Relaxed structures from a DFT study of the aqueous equilibrium [MoO3(OH)]⁻ ⇌ [MoO4]²⁻ + H⁺

They can include metastable forms and fragments. Learned potentials proposed many of the starting structures.

A dissolved species (1 Mo and 4 O atoms, charge -2, singlet), relaxed in B3LYP-D4 in a continuum of water:
5
pbc="F F F"
Mo 0 0 0
O 0.374 -1.122 1.322
O 0.739 1.577 0.335
O 0.645 -0.644 -1.521
O -1.758 0.188 -0.136

A dissolved species with 12 outer waters (24 H, 1 Mo and 16 O atoms, charge -2, singlet), relaxed in B3LYP-D4 in a continuum of water:
41
pbc="F F F"
Mo -0.436 0.039 -1.126
O 0.201 -1.254 -0.069
O -0.253 1.598 -0.303
O 0.494 0.062 -2.634
O -2.131 -0.249 -1.479
O -2.168 3.437 0.191
H -1.424 2.803 0.019
H -1.986 4.196 -0.383
O -4.032 1.667 -0.898
H -3.45 2.365 -0.518
H -3.401 0.946 -1.131
O 3.264 0.813 1.955
H 4.187 1.041 2.14
H 2.983 1.439 1.238
O -2.527 0.447 2.27
H -1.673 -0.008 2.458
H -3.069 0.285 3.055
O 2.912 -1.372 0.285
H 1.932 -1.334 0.153
H 3.094 -0.661 0.944
O 3.193 0.309 -1.988
H 3.228 -0.345 -1.255
H 2.273 0.216 -2.328
O -0.06 -0.8 2.594
H 0.067 -0.999 1.632
H -0.112 -1.668 3.02
O 2.949 -3.901 1.326
H 3.023 -2.965 1.006
H 3.037 -3.843 2.289
O 2.419 2.322 -0.164
H 1.449 2.146 -0.179
H 2.767 1.716 -0.859
O -0.611 -0.178 -5.112
H -0.193 -0.091 -4.219
H 0.129 -0.116 -5.733
O 0.205 -3.948 0.561
H 0.131 -3.003 0.296
H 1.135 -4.026 0.861
O -5.761 0.839 1.061
H -5.142 1.132 0.345
H -6.645 0.943 0.68

A dissolved species with 12 outer waters (24 H, 1 Mo and 16 O atoms, charge -2, singlet), relaxed in B3LYP-D4 in a continuum of water:
41
pbc="F F F"
Mo 0.738 0.102 -0.699
O 1.04 -1.469 0.067
O 1.573 1.393 0.195
O 1.308 0.07 -2.357
O -1.017 0.411 -0.689
O -0.442 -1.353 -4
H 0.212 -0.824 -3.489
H -1.172 -1.496 -3.351
O -0.24 -1.985 2.413
H 0.244 -1.851 1.558
H -0.543 -2.905 2.398
O -2.128 2.844 -1.078
H -1.76 1.926 -1.013
H -2.003 3.1 -2.004
O 3.409 3.05 -0.969
H 3.451 3.822 -0.386
H 2.745 2.455 -0.543
O 1.69 1.537 2.96
H 0.763 1.839 3.104
H 1.737 1.441 1.98
O -0.547 -3.567 -0.778
H -0.873 -3.976 0.038
H 0.068 -2.857 -0.473
O 0.733 -3.835 -4.168
H 0.317 -2.937 -4.135
H 1.093 -3.906 -5.064
O -2.069 0.077 1.865
H -1.774 0.224 0.936
H -1.514 -0.681 2.154
O 1.711 -0.959 4.161
H 1.748 -0.063 3.747
H 1.031 -1.423 3.629
O -0.979 2.386 2.983
H -1.397 1.565 2.629
H -0.753 2.908 2.176
O -2.301 -1.723 -1.936
H -1.79 -2.453 -1.517
H -1.963 -0.922 -1.475
O -0.082 3.637 0.653
H 0.547 2.906 0.467
H -0.811 3.487 0.01

A dissolved species with 12 outer waters (24 H, 1 Mo and 16 O atoms, charge -2, singlet), relaxed in B3LYP-D4 in a continuum of water:
41
pbc="F F F"
Mo -1.042 -0.86 -0.429
O -0.451 -1.419 1.145
O -0.371 0.752 -0.749
O -0.52 -1.982 -1.7
O -2.807 -0.761 -0.395
O -1.092 0.494 3.065
H -0.8 -0.237 2.474
H -0.915 1.3 2.525
O 2.26 -1.14 1.581
H 2.66 -1.878 1.062
H 1.288 -1.276 1.484
O -0.703 2.602 1.258
H 0.191 2.999 1.367
H -0.602 1.974 0.501
O -2.149 -3.744 -2.984
H -1.548 -3.109 -2.522
H -1.556 -4.297 -3.515
O 3.29 0.153 -2.446
H 4.254 0.084 -2.381
H 2.998 0.511 -1.569
O -3.865 1.662 -1.364
H -3.757 2.199 -0.548
H -3.513 0.784 -1.1
O 1.984 3.322 1.434
H 2.259 4.08 0.897
H 2.19 2.526 0.88
O 2.264 1.043 -0.07
H 2.357 0.278 0.555
H 1.318 0.981 -0.356
O -3.49 2.905 1.163
H -3.668 2.018 1.555
H -2.512 2.977 1.211
O 3.236 -3.203 0.004
H 2.852 -2.931 -0.872
H 4.196 -3.188 -0.126
O 2.118 -2.369 -2.326
H 2.517 -1.472 -2.419
H 1.166 -2.211 -2.116
O -3.712 0.265 2.074
H -3.477 -0.141 1.209
H -2.846 0.309 2.543

A dissolved species with 12 outer waters (24 H, 1 Mo and 16 O atoms, charge -2, singlet), relaxed in B3LYP-D4 in a continuum of water:
41
pbc="F F F"
Mo -0.516 -0.537 0.902
O -0.213 -2.287 1.043
O -0.158 0.247 2.443
O 0.545 0.143 -0.361
O -2.191 -0.235 0.465
O -0.729 3.006 2.142
H -0.475 2.077 2.33
H -1.389 2.914 1.419
O 2.094 -1.604 -1.861
H 1.593 -0.963 -1.306
H 1.675 -2.467 -1.639
O 1.359 -0.613 -4.296
H 1.656 -1.059 -3.459
H 1.003 -1.325 -4.848
O -1.665 3.113 -2.392
H -2.389 3.254 -3.022
H -1.269 2.239 -2.646
O -0.644 0.646 -2.78
H 0.004 0.288 -3.427
H -0.234 0.46 -1.901
O 0.678 -3.856 -0.987
H 0.32 -3.336 -0.223
H 1.246 -4.53 -0.583
O -0.55 -3.636 3.405
H -0.438 -3.147 2.554
H 0.344 -3.671 3.776
O 2.537 -2.476 1.935
H 1.618 -2.497 1.6
H 2.638 -1.554 2.263
O -5.194 3.314 0.626
H -5.114 3.945 1.356
H -4.267 3.021 0.446
O 2.613 0.22 2.797
H 1.63 0.263 2.804
H 2.843 0.663 1.948
O -2.626 2.489 0.12
H -2.528 1.51 0.189
H -2.303 2.724 -0.784
O 2.891 1.375 0.254
H 3.567 0.935 -0.283
H 2.039 0.949 -0.018

A dissolved species with 12 outer waters (24 H, 1 Mo and 16 O atoms, charge -2, singlet), relaxed in B3LYP-D4 in a continuum of water:
41
pbc="F F F"
Mo -0.082 -0.614 1.17
O 0.452 -1.683 2.452
O 0.471 1.048 1.513
O 0.604 -1.159 -0.386
O -1.845 -0.64 1.073
O -3.018 -4.082 -0.964
H -2.585 -4.948 -0.931
H -2.345 -3.475 -1.375
O 1.504 2.912 -1.754
H 2.015 3.575 -2.242
H 2.107 2.56 -1.044
O -0.721 3.011 -0.025
H -0.037 3.118 -0.72
H -0.316 2.348 0.583
O -1.21 -2.403 -2.085
H -0.547 -2.049 -1.448
H -1.622 -1.589 -2.459
O 0.679 0.423 -2.701
H 0.684 -0.096 -1.865
H 0.974 1.323 -2.441
O -2.046 0.104 -3.028
H -2.395 0.539 -2.212
H -1.083 0.321 -3.008
O 1.921 -0.695 4.609
H 1.855 0.266 4.422
H 1.418 -1.103 3.87
O -2.831 1.296 -0.651
H -2.13 1.976 -0.512
H -2.57 0.578 -0.029
O 3.316 -0.864 -0.64
H 3.517 -0.905 -1.587
H 2.346 -1.051 -0.579
O 2.855 1.743 0.275
H 2.035 1.528 0.778
H 3.137 0.868 -0.078
O 1.529 1.994 3.822
H 2.351 2.443 3.573
H 1.137 1.692 2.963
O -3.392 -2.882 1.544
H -2.848 -2.07 1.426
H -3.284 -3.357 0.69

A dissolved species with 12 outer waters (24 H, 1 Mo and 16 O atoms, charge -2, singlet), relaxed in B3LYP-D4 in a continuum of water:
41
pbc="F F F"
Mo 0.506 -0.665 0.847
O -0.025 -1.372 2.383
O 1.778 0.518 1.16
O 1.125 -1.939 -0.21
O -0.872 0.142 0.058
O 4.007 0.935 -0.429
H 3.786 1.788 -0.867
H 3.252 0.788 0.187
O -4.553 -1.405 -0.809
H -4.205 -0.925 -0.012
H -5.349 -0.917 -1.068
O 3.098 3.383 -1.46
H 2.418 3.405 -0.737
H 3.689 4.127 -1.273
O -3.372 -0.058 1.24
H -2.484 0.058 0.829
H -3.19 -0.622 2.027
O 3.356 -1.402 -1.778
H 3.655 -0.541 -1.403
H 2.59 -1.645 -1.208
O -0.296 -2.606 -2.518
H -1.052 -1.974 -2.473
H 0.194 -2.438 -1.681
O 0.825 -0.311 4.767
H 0.524 -0.704 3.913
H 0.561 -0.958 5.437
O -2.535 -1.681 3.349
H -1.597 -1.594 3.04
H -2.56 -1.218 4.2
O -1.253 2.768 -0.477
H -1.166 1.8 -0.286
H -1.978 3.069 0.091
O 1.291 3.196 0.569
H 1.472 2.266 0.839
H 0.375 3.158 0.207
O -2.234 -0.65 -2.205
H -3.09 -0.952 -1.827
H -1.741 -0.313 -1.421
O 1.72 -1.385 -4.058
H 2.377 -1.31 -3.329
H 0.954 -1.815 -3.615
